Relaxed structures from a DFT study of Zn(C2H5) adsorbed on Cu(111)

They can include metastable forms and reference structures, such as a clean host or a free molecule. Learned potentials proposed many of the starting structures, and made any amorphous part.

A slab (C2Cu64H5Zn), relaxed in rev-vdW-DF2 with the first 32 atoms held:
72
Lattice="10.2041 0 0 -5.102 8.837 0 0 0 25" pbc="T T F"
Cu 1.276 0.736 6
Cu 3.826 0.736 6
Cu 6.378 0.736 6
Cu 8.929 0.736 6
Cu 0 2.946 6
Cu 2.551 2.946 6
Cu 5.102 2.946 6
Cu 7.653 2.946 6
Cu -1.276 5.155 6
Cu 1.275 5.155 6
Cu 3.826 5.155 6
Cu 6.378 5.155 6
Cu -2.551 7.364 6
Cu 0 7.364 6
Cu 2.551 7.364 6
Cu 5.102 7.364 6
Cu 0 0 8.083
Cu 2.551 0 8.083
Cu 5.102 0 8.083
Cu 7.653 0 8.083
Cu -1.276 2.209 8.083
Cu 1.275 2.209 8.083
Cu 3.826 2.209 8.083
Cu 6.378 2.209 8.083
Cu -2.551 4.418 8.083
Cu 0 4.418 8.083
Cu 2.551 4.418 8.083
Cu 5.102 4.418 8.083
Cu -3.827 6.628 8.083
Cu -1.276 6.628 8.083
Cu 1.276 6.628 8.083
Cu 3.826 6.628 8.083
Cu -1.309 3.7 10.12
Cu -2.585 5.909 10.148
Cu -0.032 5.911 10.149
Cu -0.037 1.491 10.152
Cu 2.518 1.492 10.155
Cu 5.071 1.492 10.154
Cu 7.62 1.493 10.152
Cu 1.24 3.703 10.153
Cu 3.793 3.702 10.155
Cu 6.348 3.7 10.153
Cu 2.517 5.911 10.155
Cu 5.07 5.909 10.158
Cu -3.861 8.12 10.154
Cu -1.307 8.119 10.154
Cu 1.243 8.12 10.151
Cu 3.791 8.122 10.157
Cu 1.236 0.759 12.215
Cu 3.788 0.759 12.219
Cu 6.338 0.757 12.219
Cu 8.888 0.759 12.232
Cu -0.042 2.967 12.211
Cu 2.51 2.969 12.215
Cu 5.065 2.967 12.213
Cu 7.615 2.965 12.221
Cu -1.315 5.183 12.198
Cu 1.234 5.179 12.227
Cu 3.786 5.178 12.217
Cu 6.34 5.177 12.23
Cu -2.589 7.386 12.213
Cu -0.038 7.388 12.219
Cu 2.509 7.388 12.221
Cu 5.062 7.387 12.217
Zn -1.317 3.725 14.243
H 0.623 5.353 16.023
H -0.923 6.218 16.046
C -1.125 4.038 16.183
C -0.388 5.349 16.459
H -0.587 3.169 16.593
H -2.14 4.039 16.609
H -0.275 5.522 17.543

A slab (C2Cu64H5Zn), relaxed in rev-vdW-DF2 with the first 32 atoms held:
72
Lattice="10.2041 0 0 -5.102 8.837 0 0 0 25" pbc="T T F"
Cu 1.276 0.736 6
Cu 3.826 0.736 6
Cu 6.378 0.736 6
Cu 8.929 0.736 6
Cu 0 2.946 6
Cu 2.551 2.946 6
Cu 5.102 2.946 6
Cu 7.653 2.946 6
Cu -1.276 5.155 6
Cu 1.275 5.155 6
Cu 3.826 5.155 6
Cu 6.378 5.155 6
Cu -2.551 7.364 6
Cu 0 7.364 6
Cu 2.551 7.364 6
Cu 5.102 7.364 6
Cu 0 0 8.083
Cu 2.551 0 8.083
Cu 5.102 0 8.083
Cu 7.653 0 8.083
Cu -1.276 2.209 8.083
Cu 1.275 2.209 8.083
Cu 3.826 2.209 8.083
Cu 6.378 2.209 8.083
Cu -2.551 4.418 8.083
Cu 0 4.418 8.083
Cu 2.551 4.418 8.083
Cu 5.102 4.418 8.083
Cu -3.827 6.628 8.083
Cu -1.276 6.628 8.083
Cu 1.276 6.628 8.083
Cu 3.826 6.628 8.083
Cu 2.517 1.492 10.149
Cu 2.515 5.91 10.136
Cu 5.071 5.91 10.135
Cu 3.793 8.123 10.136
Cu -0.034 1.492 10.156
Cu 5.069 1.492 10.154
Cu 7.621 1.491 10.158
Cu -1.308 3.701 10.155
Cu 1.242 3.702 10.155
Cu 3.791 3.703 10.151
Cu 6.343 3.702 10.158
Cu -2.585 5.911 10.158
Cu -0.032 5.91 10.158
Cu -3.862 8.121 10.151
Cu -1.308 8.12 10.154
Cu 1.248 8.117 10.155
Cu 1.238 0.762 12.218
Cu 3.786 0.76 12.217
Cu 6.338 0.759 12.216
Cu 8.89 0.756 12.226
Cu -0.039 2.968 12.222
Cu 2.51 2.966 12.218
Cu 5.061 2.968 12.216
Cu 7.614 2.969 12.218
Cu -1.315 5.177 12.218
Cu 1.239 5.179 12.226
Cu 3.783 5.171 12.202
Cu 6.333 5.181 12.226
Cu -2.591 7.389 12.216
Cu -0.039 7.388 12.216
Cu 2.513 7.386 12.226
Cu 5.066 7.394 12.203
Zn 3.815 6.638 14.238
H 5.225 4.525 16.008
H 6.273 5.954 15.982
C 4.139 6.422 16.174
C 5.357 5.535 16.427
H 3.221 5.997 16.609
H 4.273 7.433 16.589
H 5.547 5.415 17.508

A slab (C2Cu64H5Zn), relaxed in rev-vdW-DF2 with the first 32 atoms held:
72
Lattice="10.2041 0 0 -5.102 8.837 0 0 0 25" pbc="T T F"
Cu 1.276 0.736 6
Cu 3.826 0.736 6
Cu 6.378 0.736 6
Cu 8.929 0.736 6
Cu 0 2.946 6
Cu 2.551 2.946 6
Cu 5.102 2.946 6
Cu 7.653 2.946 6
Cu -1.276 5.155 6
Cu 1.275 5.155 6
Cu 3.826 5.155 6
Cu 6.378 5.155 6
Cu -2.551 7.364 6
Cu 0 7.364 6
Cu 2.551 7.364 6
Cu 5.102 7.364 6
Cu 0 0 8.083
Cu 2.551 0 8.083
Cu 5.102 0 8.083
Cu 7.653 0 8.083
Cu -1.276 2.209 8.083
Cu 1.275 2.209 8.083
Cu 3.826 2.209 8.083
Cu 6.378 2.209 8.083
Cu -2.551 4.418 8.083
Cu 0 4.418 8.083
Cu 2.551 4.418 8.083
Cu 5.102 4.418 8.083
Cu -3.827 6.628 8.083
Cu -1.276 6.628 8.083
Cu 1.276 6.628 8.083
Cu 3.826 6.628 8.083
Cu -0.034 5.91 10.12
Cu -1.309 8.118 10.15
Cu -0.035 1.494 10.156
Cu 2.517 1.491 10.154
Cu 5.07 1.491 10.154
Cu 7.62 1.492 10.15
Cu -1.309 3.702 10.153
Cu 1.239 3.699 10.151
Cu 3.793 3.701 10.155
Cu 6.346 3.701 10.154
Cu -2.581 5.91 10.152
Cu 2.516 5.913 10.152
Cu 5.069 5.911 10.155
Cu -3.858 8.118 10.158
Cu 1.242 8.119 10.151
Cu 3.792 8.12 10.155
Cu 1.235 0.759 12.217
Cu 3.788 0.758 12.213
Cu 6.339 0.76 12.218
Cu 8.886 0.76 12.22
Cu -0.041 2.969 12.23
Cu 2.511 2.968 12.215
Cu 5.063 2.968 12.219
Cu 7.613 2.967 12.218
Cu -1.315 5.176 12.221
Cu 1.235 5.175 12.205
Cu 3.786 5.178 12.216
Cu 6.34 5.176 12.214
Cu -2.589 7.385 12.232
Cu -0.041 7.39 12.206
Cu 2.51 7.388 12.227
Cu 5.061 7.387 12.218
Zn -0.04 5.921 14.244
H 1.732 7.71 16.048
H 2.471 6.099 16.051
C 0.283 6.07 16.186
C 1.647 6.697 16.471
H 0.202 5.053 16.601
H -0.541 6.67 16.601
H 1.829 6.782 17.556

A slab (C2Cu64H5Zn), relaxed in rev-vdW-DF2 with the first 32 atoms held:
72
Lattice="10.2041 0 0 -5.102 8.837 0 0 0 25" pbc="T T F"
Cu 1.276 0.736 6
Cu 3.826 0.736 6
Cu 6.378 0.736 6
Cu 8.929 0.736 6
Cu 0 2.946 6
Cu 2.551 2.946 6
Cu 5.102 2.946 6
Cu 7.653 2.946 6
Cu -1.276 5.155 6
Cu 1.275 5.155 6
Cu 3.826 5.155 6
Cu 6.378 5.155 6
Cu -2.551 7.364 6
Cu 0 7.364 6
Cu 2.551 7.364 6
Cu 5.102 7.364 6
Cu 0 0 8.083
Cu 2.551 0 8.083
Cu 5.102 0 8.083
Cu 7.653 0 8.083
Cu -1.276 2.209 8.083
Cu 1.275 2.209 8.083
Cu 3.826 2.209 8.083
Cu 6.378 2.209 8.083
Cu -2.551 4.418 8.083
Cu 0 4.418 8.083
Cu 2.551 4.418 8.083
Cu 5.102 4.418 8.083
Cu -3.827 6.628 8.083
Cu -1.276 6.628 8.083
Cu 1.276 6.628 8.083
Cu 3.826 6.628 8.083
Cu 7.619 1.492 10.149
Cu -2.586 5.908 10.136
Cu -0.03 5.91 10.136
Cu -1.306 8.123 10.136
Cu -0.034 1.492 10.153
Cu 2.519 1.491 10.158
Cu 5.069 1.492 10.156
Cu -1.31 3.703 10.152
Cu 1.241 3.703 10.159
Cu 3.794 3.701 10.155
Cu 6.344 3.701 10.155
Cu 2.516 5.911 10.159
Cu 5.07 5.91 10.157
Cu -3.857 8.119 10.15
Cu 1.238 8.12 10.155
Cu 3.792 8.12 10.154
Cu 1.234 0.759 12.215
Cu 3.788 0.756 12.225
Cu 6.339 0.761 12.219
Cu 8.887 0.76 12.218
Cu -0.042 2.967 12.216
Cu 2.513 2.969 12.217
Cu 5.064 2.968 12.223
Cu 7.612 2.967 12.218
Cu -1.314 5.173 12.206
Cu 1.231 5.181 12.23
Cu 3.788 5.177 12.218
Cu 6.341 5.178 12.223
Cu -2.593 7.391 12.204
Cu -0.038 7.389 12.22
Cu 2.511 7.389 12.217
Cu 5.063 7.388 12.215
Zn -1.314 6.643 14.238
H 6.887 5.066 15.988
H -3.864 6.751 15.987
C -1.691 6.525 16.173
C -3.125 6.059 16.421
H -0.952 5.831 16.602
H -1.502 7.524 16.597
H -3.341 5.99 17.501

A slab (C2Cu64H5Zn), relaxed in rev-vdW-DF2 with the first 32 atoms held:
72
Lattice="10.2041 0 0 -5.102 8.837 0 0 0 25" pbc="T T F"
Cu 1.276 0.736 6
Cu 3.826 0.736 6
Cu 6.378 0.736 6
Cu 8.929 0.736 6
Cu 0 2.946 6
Cu 2.551 2.946 6
Cu 5.102 2.946 6
Cu 7.653 2.946 6
Cu -1.276 5.155 6
Cu 1.275 5.155 6
Cu 3.826 5.155 6
Cu 6.378 5.155 6
Cu -2.551 7.364 6
Cu 0 7.364 6
Cu 2.551 7.364 6
Cu 5.102 7.364 6
Cu 0 0 8.083
Cu 2.551 0 8.083
Cu 5.102 0 8.083
Cu 7.653 0 8.083
Cu -1.276 2.209 8.083
Cu 1.275 2.209 8.083
Cu 3.826 2.209 8.083
Cu 6.378 2.209 8.083
Cu -2.551 4.418 8.083
Cu 0 4.418 8.083
Cu 2.551 4.418 8.083
Cu 5.102 4.418 8.083
Cu -3.827 6.628 8.083
Cu -1.276 6.628 8.083
Cu 1.276 6.628 8.083
Cu 3.826 6.628 8.083
Cu -1.311 3.7 10.136
Cu 1.244 3.7 10.135
Cu -0.034 5.913 10.136
Cu 3.793 8.12 10.149
Cu -0.036 1.494 10.152
Cu 2.517 1.492 10.158
Cu 5.069 1.492 10.155
Cu 7.62 1.493 10.156
Cu 3.792 3.702 10.158
Cu 6.346 3.7 10.158
Cu -2.579 5.907 10.155
Cu 2.516 5.912 10.151
Cu 5.069 5.911 10.154
Cu -3.86 8.119 10.154
Cu -1.308 8.119 10.157
Cu 1.242 8.12 10.155
Cu 1.234 0.759 12.216
Cu 3.787 0.759 12.218
Cu 6.338 0.759 12.222
Cu 8.887 0.756 12.218
Cu -0.044 2.963 12.207
Cu 2.506 2.971 12.226
Cu 5.062 2.968 12.218
Cu 7.616 2.97 12.227
Cu -1.315 5.176 12.224
Cu 1.24 5.185 12.2
Cu 3.786 5.18 12.216
Cu 6.338 5.178 12.216
Cu -2.591 7.386 12.216
Cu -0.039 7.384 12.225
Cu 2.513 7.389 12.218
Cu 5.061 7.388 12.217
Zn -0.013 4.433 14.238
H 2.089 3.014 16.008
H 2.503 4.737 16.02
C 0.352 4.342 16.177
C 1.815 3.988 16.442
H -0.336 3.591 16.597
H 0.081 5.322 16.6
H 2.022 3.931 17.524
